Relaxed point defects in CaCd3S4 (Pmn21)

Each is one defect in a periodic cell, named by the atoms that it adds and removes. Nearby atoms may have rearranged, and its site needn't be the most stable one. Unless it was free, the lattice is the bulk crystal's, which may come from another functional.

S in place of one Cd atom (Ca6Cd17S25, charge +4), loosely relaxed in r2SCAN+rVV10:
48
Lattice="0 7.3551 -6.7571 8.4874 0 -6.7571 -8.4874 -7.3551 -6.7571" pbc="T T T"
S -0.022 -0.429 -17.127
S 0.008 1.541 -16.81
S 0.027 1.849 -14.804
S -2.155 -2.466 -14.37
S -0.004 -6.141 -14.284
S 2.195 -2.486 -14.27
S 4.271 1.137 -14.288
S -4.264 1.152 -14.331
S 6.306 4.769 -14.263
Ca 0.018 -0.937 -13.964
Cd -2.046 -4.87 -13.744
Cd -4.274 -1.316 -13.571
Cd 2.562 2.702 -13.407
S 0.049 -1.098 -11.208
S -2.058 2.408 -11.075
S -4.122 -1.382 -11.036
S 6.383 2.289 -10.962
S 2.108 2.416 -10.98
S 4.076 5.901 -10.996
S -1.614 -4.863 -10.856
S 1.642 -4.905 -10.913
S 4.227 -1.571 -10.94
Ca -4.146 -6.243 -10.38
Ca -4.318 1.197 -10.221
Cd 0.012 1.258 -10.179
Cd 1.971 -2.283 -10.146
Cd -1.903 -2.155 -10.122
Cd 1.955 4.785 -10.068
Ca 4.194 0.971 -9.959
Cd 5.777 4.463 -10.007
Cd -5.813 -2.768 -9.92
S -2.203 -2.407 -7.664
S 2.169 -2.427 -7.658
S 0.044 1.301 -7.655
S 2.164 4.836 -7.538
S 4.309 1.205 -7.156
Cd -6.384 -4.941 -7.108
Cd -2.448 -4.689 -6.761
Cd 4.271 -1.338 -6.776
Cd -2.08 2.357 -6.773
Cd -4.221 -1.241 -6.669
Cd 2.095 2.458 -6.737
Ca -0.004 -1.198 -6.633
Ca -0.023 6.058 -6.584
S 2.024 2.443 -4.167
S -0.086 -1.26 -3.952
Cd -2.111 -2.619 -3.283
Cd -0.011 1.179 -3.321

S in place of one Cd atom (Ca6Cd17S25, charge +2), relaxed in r2SCAN+rVV10:
48
Lattice="0 7.3551 -6.7571 8.4874 0 -6.7571 -8.4874 -7.3551 -6.7571" pbc="T T T"
S 0.009 -1.42 -17.143
S -0.015 1.686 -16.928
S -0.005 1.758 -14.846
S 4.252 1.175 -14.443
S -2.231 -2.577 -14.263
Ca 0.021 -1.105 -14.254
S 6.294 4.8 -14.258
S -0.021 -6.238 -14.228
S 2.291 -2.565 -14.207
S -4.277 1.129 -14.054
Cd -2.057 -4.953 -13.592
Cd 2.447 2.676 -13.589
Cd -4.306 -1.422 -13.458
S -0.01 -1.001 -11.329
S -2.099 2.505 -11.057
S 2.078 2.474 -11.116
S 4.271 -1.362 -10.96
S 6.44 2.272 -11.004
S 1.661 -4.64 -10.882
S -4.3 -1.464 -10.925
S 4.279 5.89 -10.869
S -1.729 -4.677 -10.82
Ca -4.385 1.19 -10.421
Cd -0.004 1.322 -10.256
Cd -1.97 -2.062 -10.199
Cd 1.974 -2.056 -10.213
Ca -4.093 -6.258 -10.085
Cd 6.34 4.61 -10.083
Cd 2.097 4.808 -10.079
Cd -6.33 -2.72 -10.003
Ca 4.196 1.178 -9.982
S -2.147 -2.352 -7.69
S 2.197 -2.357 -7.703
S 0.043 1.341 -7.715
S 2.122 4.797 -7.537
S 4.279 1.172 -7.216
Cd -6.457 -4.964 -6.91
Cd -2.358 -4.646 -6.783
Cd -2.109 2.369 -6.809
Cd -4.195 -1.19 -6.73
Ca 0.032 -1.142 -6.654
Cd 2.101 2.43 -6.664
Cd 4.272 -1.325 -6.65
Ca -0.024 5.962 -6.378
S 2.107 2.277 -4.112
S -0.007 -1.301 -3.979
Cd -2.121 -2.512 -3.27
Cd -0.003 1.127 -3.29

S in place of one Cd atom (Ca6Cd17S25, charge +3, atomic moments summing to 0.7 μB), loosely relaxed in r2SCAN+rVV10:
48
Lattice="0 7.3551 -6.7571 8.4874 0 -6.7571 -8.4874 -7.3551 -6.7571" pbc="T T T"
S -0.35 -0.646 -17.101
S -0.168 1.358 -16.787
S -0.093 1.689 -14.772
S -4.302 1.153 -14.42
S 0.033 -6.111 -14.255
S -2.213 -2.546 -14.257
S 2.232 -2.467 -14.289
S 4.299 1.174 -14.256
S 6.338 4.811 -14.314
Ca -0.012 -1.041 -13.929
Cd -2.029 -4.939 -13.552
Cd -4.3 -1.264 -13.577
Cd 2.544 2.713 -13.423
S 0.09 -1.134 -11.174
S -1.996 2.466 -11.139
S 2.079 -4.822 -11.043
S -4.094 -1.399 -11.042
S 2.095 2.438 -10.99
S 6.41 2.395 -10.96
S 4.078 5.851 -11.018
S 4.294 -1.402 -10.93
S -1.804 -4.921 -10.795
Ca -4.301 -6.266 -10.449
Cd 2.085 -2.399 -10.251
Ca -4.176 1.181 -10.194
Cd 0.015 1.235 -10.219
Cd -1.877 -2.234 -10.143
Cd 1.942 4.802 -10.068
Cd -5.815 -2.754 -9.925
Ca 4.223 1.106 -9.925
Cd 5.88 4.58 -9.943
S -2.196 -2.42 -7.669
S 2.171 -2.439 -7.716
S 0.031 1.312 -7.687
S 2.128 4.872 -7.54
S 4.283 1.192 -7.125
Cd -6.35 -4.904 -6.84
Cd -2.435 -4.755 -6.848
Cd 4.263 -1.365 -6.803
Cd -2.059 2.41 -6.77
Cd 2.074 2.485 -6.769
Cd -4.199 -1.222 -6.676
Ca 0.011 -1.198 -6.691
Ca -0.033 6.095 -6.514
S 1.932 2.513 -4.218
S -0.054 -1.198 -4.004
Cd -2.085 -2.563 -3.347
Cd -0.039 1.222 -3.273

S in place of one Cd atom (Ca6Cd17S25, charge +1, atomic moments summing to 0.6 μB), loosely relaxed in r2SCAN+rVV10:
48
Lattice="0 7.3551 -6.7571 8.4874 0 -6.7571 -8.4874 -7.3551 -6.7571" pbc="T T T"
S -0.011 -1.366 -17.159
S -0.007 1.887 -16.776
S -0.031 1.612 -14.537
S 4.218 1.204 -14.388
S 0.001 -6.187 -14.255
S -2.277 -2.623 -14.295
S 6.319 4.834 -14.261
Ca -0.003 -1.178 -14.229
S -4.229 1.14 -14.08
Cd 2.271 2.614 -13.595
Cd -2.061 -4.977 -13.506
Cd -4.301 -1.388 -13.471
Cd -2.241 2.658 -13.513
S -0.013 -1.055 -11.298
S 2.071 2.484 -11.08
S 1.85 -4.661 -10.977
S 4.302 -1.313 -10.979
S 6.45 2.291 -11.028
S -2.08 2.523 -11.005
S -4.311 -1.425 -10.94
S 4.263 5.881 -10.893
S -1.877 -4.715 -10.849
Ca -4.355 1.211 -10.364
Cd 2.026 -2.161 -10.284
Cd 0.002 1.28 -10.258
Cd -2.004 -2.162 -10.23
Ca -4.117 -6.265 -10.088
Cd -6.356 -2.678 -10.053
Cd 6.351 4.632 -10.111
Cd 2.084 4.819 -10.071
Ca 4.21 1.208 -10.002
S -2.149 -2.38 -7.698
S 2.194 -2.395 -7.74
S 0.029 1.344 -7.707
S -6.178 -2.565 -7.505
S 2.108 4.816 -7.528
S 4.27 1.153 -7.25
Cd -6.4 -4.957 -6.856
Cd -4.188 -1.194 -6.76
Cd -2.133 2.391 -6.831
Cd 4.245 -1.35 -6.678
Ca 0.036 -1.161 -6.706
Cd 2.106 2.43 -6.688
Ca -0.018 6.035 -6.374
S 2.104 2.303 -4.139
S 0.004 -1.273 -4.017
Cd -2.112 -2.478 -3.281
Cd 0.002 1.155 -3.301

Ca in place of one S atom (Ca7Cd18S23, charge +2), relaxed in r2SCAN+rVV10:
48
Lattice="0 7.3551 -6.7571 8.4874 0 -6.7571 -8.4874 -7.3551 -6.7571" pbc="T T T"
S 0.009 -0.942 -17.251
Cd 0.558 2.06 -16.713
S -3.968 1.051 -14.611
Ca 0.024 -0.791 -14.427
S 2.159 -2.552 -14.306
S 0.054 -5.932 -14.231
S -2.045 -2.555 -14.22
S 0.042 1.807 -14.249
S 6.441 4.783 -14.212
S 4.18 1.164 -14.079
Cd -2.356 -5.003 -13.667
Cd -4.159 -1.252 -13.491
Cd -2.256 2.59 -13.479
Cd 2.235 2.574 -13.206
Ca 0.194 -3.587 -12.596
S -1.803 -4.739 -11.077
S 0.082 -1.276 -11.109
S -4.272 -1.146 -10.949
S -2.142 2.386 -10.944
S 4.178 -1.61 -10.841
S 6.351 2.391 -10.826
S 4.266 5.813 -10.828
Ca -4.043 -6.225 -10.691
S 2.04 2.42 -10.707
Cd -6.362 -2.356 -10.21
Cd -2.115 -2.299 -10.192
Cd -0.068 1.133 -10.16
Cd 2.061 -2.859 -10.067
Cd 6.452 4.804 -10.064
Ca 4.166 0.963 -9.95
Ca -4.48 1.416 -10.029
Cd 2.089 4.824 -9.923
Cd -6.066 -5.042 -8.051
S -2.3 -2.425 -7.659
S -0.051 1.227 -7.564
S 2.238 -2.494 -7.546
S 2.221 4.86 -7.373
S 4.096 1.02 -7.131
Ca -0.026 -1.334 -6.665
Cd 1.969 2.449 -6.702
Cd 4.326 -1.559 -6.597
Cd -4.273 -1.291 -6.598
Cd -2.136 2.364 -6.649
Ca 0.042 6.217 -6.5
S 2.032 2.491 -4.018
S -0.002 -1.283 -3.93
Cd -2.097 -2.601 -3.255
Cd -0.091 1.158 -3.343

Ca in place of one S atom (Ca7Cd18S23, charge +3, atomic moments summing to 0.4 μB), relaxed in r2SCAN+rVV10:
48
Lattice="0 7.3551 -6.7571 8.4874 0 -6.7571 -8.4874 -7.3551 -6.7571" pbc="T T T"
S 0.004 -1.051 -17.301
Cd 0.292 1.562 -16.897
S -3.928 1.018 -14.645
Ca 0.051 -0.821 -14.432
S 0.064 1.797 -14.403
S 2.177 -2.575 -14.292
S 0.098 -5.937 -14.158
S -2.009 -2.572 -14.205
S 6.398 4.755 -14.202
S 4.207 1.17 -14.113
Cd -2.337 -5.026 -13.697
Cd -4.134 -1.269 -13.506
Cd -2.22 2.559 -13.539
Cd 2.216 2.492 -13.276
Ca 0.229 -3.598 -12.558
S 0.003 -1.209 -11.16
S -1.836 -4.709 -11.104
S -4.248 -1.156 -10.96
S -2.153 2.424 -10.998
S 4.225 -1.508 -10.859
S 2.022 2.399 -10.778
S 6.416 2.397 -10.833
S 4.242 5.795 -10.822
Ca -4.062 -6.248 -10.725
Cd -6.303 -2.385 -10.205
Cd -2.134 -2.305 -10.124
Cd -0.109 1.228 -10.121
Ca -4.462 1.398 -10.053
Ca 4.219 1.079 -9.958
Cd 6.393 4.779 -10.038
Cd 1.992 -2.025 -9.878
Cd 2.091 4.777 -9.915
Cd -6.022 -5.066 -8.033
S -2.273 -2.421 -7.618
S -0.034 1.199 -7.556
S 2.171 -2.493 -7.477
S 2.273 4.806 -7.374
S 4.108 0.999 -7.143
Cd 1.98 2.418 -6.669
Cd 4.306 -1.567 -6.584
Cd -4.274 -1.273 -6.637
Cd -2.115 2.349 -6.643
Ca 0.062 6.153 -6.599
Ca -0.066 -1.308 -6.517
S 2.041 2.48 -4.004
S 0 -1.273 -3.796
Cd -0.062 1.177 -3.262
Cd -2.106 -2.606 -3.222

Cd in place of one S atom (Ca6Cd19S23, charge +2), relaxed in r2SCAN+rVV10:
48
Lattice="0 7.3551 -6.7571 8.4874 0 -6.7571 -8.4874 -7.3551 -6.7571" pbc="T T T"
S -0.069 -1.167 -17.815
Cd -0.336 0.979 -16.593
S -3.908 1.089 -14.697
S -2.136 -2.434 -14.424
S 2.205 -2.434 -14.404
S 6.255 4.73 -14.299
S 0.226 -5.839 -14.152
S 4.258 1.161 -14.207
S 0.085 1.376 -14.223
Cd -2.074 -4.771 -13.604
Cd -4.167 -1.195 -13.556
Cd -2.119 2.486 -13.516
Ca 0.019 -1.19 -13.415
Cd 2.253 2.466 -13.373
Cd 1.181 -4.695 -11.835
S -1.746 -4.663 -11.039
S -4.228 -1.157 -10.997
S -2.099 2.426 -10.971
S 4.194 -1.4 -10.889
S 2.037 2.436 -10.855
S 4.211 5.884 -10.934
Ca -4.047 -6.157 -10.806
S -6.416 -4.776 -10.762
S 6.362 2.381 -10.842
S -0.002 -1.179 -10.72
Cd -6.398 -2.226 -10.238
Cd 6.39 4.828 -10.209
Cd 2.062 -2.561 -10.138
Ca -4.448 1.414 -10.137
Cd -2.165 -2.325 -10.017
Cd -0.04 1.279 -9.999
Cd 2.147 4.794 -9.981
Ca 4.169 1.121 -9.853
Cd -5.928 -4.875 -8.026
S 2.142 -2.568 -7.612
S -2.188 -2.464 -7.499
S 2.295 4.817 -7.45
S 0.042 1.277 -7.439
S 4.306 1.14 -7.065
Ca -0.002 6.162 -7.116
Cd 4.208 -1.479 -6.695
Cd -4.245 -1.268 -6.673
Cd -2.124 2.366 -6.646
Cd 2.106 2.467 -6.626
Ca 0.029 -1.274 -6.5
S 0 -1.208 -3.709
Cd -2.184 -2.564 -3.323
Cd -0.023 1.301 -3.31

Cd in place of one S atom (Ca6Cd19S23, charge +4), relaxed in r2SCAN+rVV10:
48
Lattice="0 7.3551 -6.7571 8.4874 0 -6.7571 -8.4874 -7.3551 -6.7571" pbc="T T T"
Cd 0.016 1.059 -17.974
S -0.062 -1.281 -17.237
S -2.262 -2.515 -14.258
S -4.348 1.154 -14.303
S 4.367 1.157 -14.28
S 6.099 4.642 -14.27
Ca 0.049 -1.21 -13.992
S -0.077 -6.158 -13.934
Cd -4.343 -1.282 -13.528
Cd -2.196 -4.821 -13.334
Cd 2.788 2.777 -13.303
S 0.016 -1.215 -11.133
S -1.947 2.486 -11.134
S -4.472 -1.178 -10.995
S 4.547 -1.225 -11.023
S 2.089 2.414 -10.972
S 1.946 -4.694 -10.855
S 6.464 2.38 -10.854
S 4.132 5.858 -10.904
S -1.921 -4.727 -10.662
Cd 2.355 -2.128 -10.503
Cd -2.312 -2.125 -10.444
Ca -4.23 -6.211 -10.325
Cd 0.021 1.186 -10.182
Ca -4.234 1.383 -10.198
Cd -6.341 -2.595 -10.08
Cd 6.216 4.741 -10.065
Cd 2.059 4.742 -9.95
Ca 4.263 1.227 -9.827
Cd 0.043 -3.546 -9.268
S -1.957 -2.46 -7.792
S 2.029 -2.546 -7.82
S 0.048 1.224 -7.654
S -6.117 -2.522 -7.527
S 2.168 4.719 -7.449
S 4.234 1.143 -7.069
Cd -6.38 -4.895 -6.769
Cd -4.095 -1.225 -6.787
Cd -2.698 -4.579 -6.72
Cd 4.223 -1.339 -6.646
Cd -1.992 2.292 -6.632
Cd 2.033 2.376 -6.58
Ca -0.123 5.822 -6.639
Ca 0.072 -1.178 -6.422
S 1.936 2.398 -4.044
S 0.014 -1.229 -3.725
Cd -2.044 -2.605 -3.246
Cd -0.049 1.206 -3.075

Cd in place of one S atom (Ca6Cd19S23, charge -2), relaxed in r2SCAN+rVV10:
48
Lattice="0 7.3551 -6.7571 8.4874 0 -6.7571 -8.4874 -7.3551 -6.7571" pbc="T T T"
S 2.275 1.888 -17.844
S -0.126 -1.286 -17.679
Cd 0.027 1.168 -16.9
S -0.071 -5.998 -14.384
S 2.131 -2.553 -14.308
S -2.12 -2.444 -14.292
S 0.009 1.178 -14.339
S 6.102 4.899 -14.348
S -4.137 1.148 -14.22
S 4.111 1.2 -14.174
Cd 1.984 2.657 -13.703
Cd -2.196 -4.867 -13.518
Cd -2.036 2.484 -13.508
Cd -4.187 -1.275 -13.379
Ca 0.039 -1.275 -13.048
Cd 2.3 -2.909 -11.153
S 2.067 2.887 -11.17
S 4.524 -1.451 -11.074
S 4.323 6.174 -11.059
S -1.949 -4.896 -11
S -1.879 2.451 -10.967
S -4.284 -1.619 -10.891
S 6.086 2.436 -10.784
Cd -1.779 -2.303 -10.338
Ca -4.205 -6.008 -10.166
Ca 3.742 0.997 -10.233
Cd -6.526 -2.452 -10.098
Cd 0.695 -1.153 -10.08
Ca -3.915 0.926 -10.094
Cd 6.28 4.866 -10.075
Cd 2.245 5.121 -10.111
Cd 0.263 1.435 -9.974
S 1.964 -2.324 -7.833
S -2.186 -2.549 -7.67
S 2.237 4.95 -7.575
S 4.131 1.28 -7.49
S -0.16 1.659 -7.351
Cd -6.332 -5.045 -6.869
Cd 4.006 -1.213 -6.861
Ca -0.093 6.121 -6.879
Cd -4.213 -1.321 -6.838
Ca -0.151 -1.011 -6.756
Cd 2.089 2.58 -6.655
Cd -2.386 2.574 -6.567
S 1.941 2.475 -4.119
S 0.054 -1.112 -4.008
Cd -1.956 -2.547 -3.366
Cd -0.218 1.35 -3.424

Cd in place of one S atom (Ca6Cd19S23, charge +3, atomic moments summing to 0.4 μB), relaxed in r2SCAN+rVV10:
48
Lattice="0 7.3551 -6.7571 8.4874 0 -6.7571 -8.4874 -7.3551 -6.7571" pbc="T T T"
S -0.042 -1.202 -17.802
Cd -0.317 0.989 -16.716
S -3.831 1.038 -14.729
S -2.09 -2.422 -14.401
S 0.128 1.55 -14.382
S 6.258 4.673 -14.255
S 2.1 -2.592 -14.219
S 0.226 -5.868 -14.141
S 4.256 1.107 -14.144
Cd -2.123 -4.803 -13.744
Ca 0.002 -0.979 -13.551
Cd -4.154 -1.232 -13.538
Cd -2.11 2.503 -13.549
Cd 2.288 2.48 -13.357
Cd 0.847 -4.148 -12.153
S -1.655 -4.601 -11.144
S -4.283 -1.224 -10.96
S -2.057 2.411 -11.005
Ca -3.982 -6.146 -10.853
S 4.217 -1.447 -10.857
S 4.214 5.905 -10.903
S -6.383 -4.818 -10.756
S -0.055 -1.189 -10.847
S 2.052 2.413 -10.848
S 6.392 2.393 -10.81
Cd -6.436 -2.308 -10.163
Cd 6.387 4.845 -10.192
Ca -4.326 1.329 -10.071
Cd -2.191 -2.323 -10.002
Cd 2.03 -2.271 -9.982
Cd -0.023 1.271 -9.989
Cd 2.17 4.77 -9.964
Ca 4.203 1.109 -9.874
Cd -5.902 -5.022 -8.076
S 2.118 -2.525 -7.517
S -2.227 -2.444 -7.5
S 0.045 1.213 -7.439
S 2.315 4.786 -7.434
S 4.299 1.11 -7.079
Ca 0.009 6.121 -7.13
Cd 4.238 -1.504 -6.654
Cd -4.308 -1.33 -6.637
Cd -2.102 2.313 -6.608
Cd 2.095 2.436 -6.642
Ca -0.028 -1.297 -6.392
S 0 -1.23 -3.615
Cd -2.166 -2.615 -3.264
Cd -0.009 1.286 -3.301

Cd in place of one S atom (Ca6Cd19S23, charge +1, atomic moments summing to 0.4 μB), relaxed in r2SCAN+rVV10:
48
Lattice="0 7.3551 -6.7571 8.4874 0 -6.7571 -8.4874 -7.3551 -6.7571" pbc="T T T"
S -0.156 -1.351 -17.845
Cd 0.174 0.862 -16.647
S -3.99 1.117 -14.632
S 2.239 -2.322 -14.516
S -2.136 -2.452 -14.38
S 6.254 4.771 -14.338
S 0.21 -5.837 -14.17
S 4.243 1.211 -14.235
S 0.041 1.256 -14.183
Cd -2.048 -4.764 -13.469
Cd -4.171 -1.193 -13.549
Cd -2.111 2.455 -13.528
Cd 2.168 2.448 -13.416
Ca 0.05 -1.292 -13.298
Cd 1.224 -4.711 -11.738
S -4.202 -1.219 -11.004
S -2.227 2.448 -10.972
S -1.631 -4.751 -10.938
S 4.229 -1.258 -10.914
S 6.337 2.324 -10.852
S 1.991 2.464 -10.88
S 4.206 5.877 -10.933
Ca -3.966 -6.168 -10.72
S -6.378 -4.834 -10.738
S -0.03 -1.074 -10.61
Cd 2.097 -2.506 -10.277
Cd -6.415 -2.256 -10.338
Ca -4.58 1.354 -10.164
Cd 6.338 4.749 -10.158
Cd -2.131 -2.398 -10.035
Cd -0.13 1.386 -10.005
Cd 2.109 4.822 -10.014
Ca 4.117 1.196 -9.797
Cd -5.971 -4.782 -7.941
S 2.16 -2.58 -7.694
S -2.188 -2.484 -7.498
S 2.291 4.821 -7.479
S 0.032 1.35 -7.438
Ca 0.001 6.17 -7.084
S 4.312 1.155 -7.016
Cd 4.188 -1.48 -6.701
Cd -4.219 -1.217 -6.7
Cd -2.153 2.413 -6.655
Ca 0.048 -1.246 -6.624
Cd 2.115 2.485 -6.581
S -0.015 -1.206 -3.818
Cd -2.212 -2.528 -3.369
Cd -0.023 1.291 -3.302

Cd in place of one S atom (Ca6Cd19S23, charge -1, atomic moments summing to 0.5 μB), relaxed in r2SCAN+rVV10:
48
Lattice="0 7.3551 -6.7571 8.4874 0 -6.7571 -8.4874 -7.3551 -6.7571" pbc="T T T"
S 2.279 1.773 -17.901
S -0.054 -1.329 -17.675
Cd 0.046 1.107 -16.896
S -0.053 -5.971 -14.372
S 2.171 -2.539 -14.302
S -2.09 -2.412 -14.285
S -4.103 1.182 -14.288
S 0.02 1.229 -14.348
S 6.1 4.931 -14.346
S 4.128 1.238 -14.096
Cd 1.996 2.69 -13.666
Cd -2.188 -4.839 -13.561
Cd -2.036 2.52 -13.537
Cd -4.161 -1.22 -13.418
Ca 0.075 -1.23 -13.109
Cd 2.12 -3.081 -11.138
S 1.99 2.78 -11.118
S 4.27 6.055 -11.064
S -1.952 -4.997 -11.029
S 4.253 -1.47 -11
S -1.962 2.543 -11
S -4.158 -1.544 -10.908
S 6.203 2.47 -10.822
Ca -4.228 -6.115 -10.233
Cd -1.866 -2.557 -10.245
Ca 3.907 1.11 -10.24
Cd -6.408 -2.437 -10.105
Cd 0.101 1.369 -10.052
Cd 6.319 4.893 -10.078
Cd 2.168 5.04 -10.096
Cd 0.601 -1.239 -10.033
Ca -3.917 0.994 -10.015
S 1.949 -2.299 -7.841
S -2.146 -2.459 -7.632
S 2.262 4.989 -7.562
S 4.146 1.291 -7.487
S -0.117 1.657 -7.42
Cd -6.295 -5.051 -6.925
Cd 4.008 -1.2 -6.865
Ca -0.082 6.141 -6.887
Cd -4.215 -1.284 -6.772
Ca -0.092 -0.964 -6.662
Cd 2.102 2.617 -6.69
Cd -2.315 2.603 -6.602
S 1.994 2.507 -4.152
S -0.009 -1.114 -3.939
Cd -2.111 -2.461 -3.369
Cd -0.128 1.373 -3.395
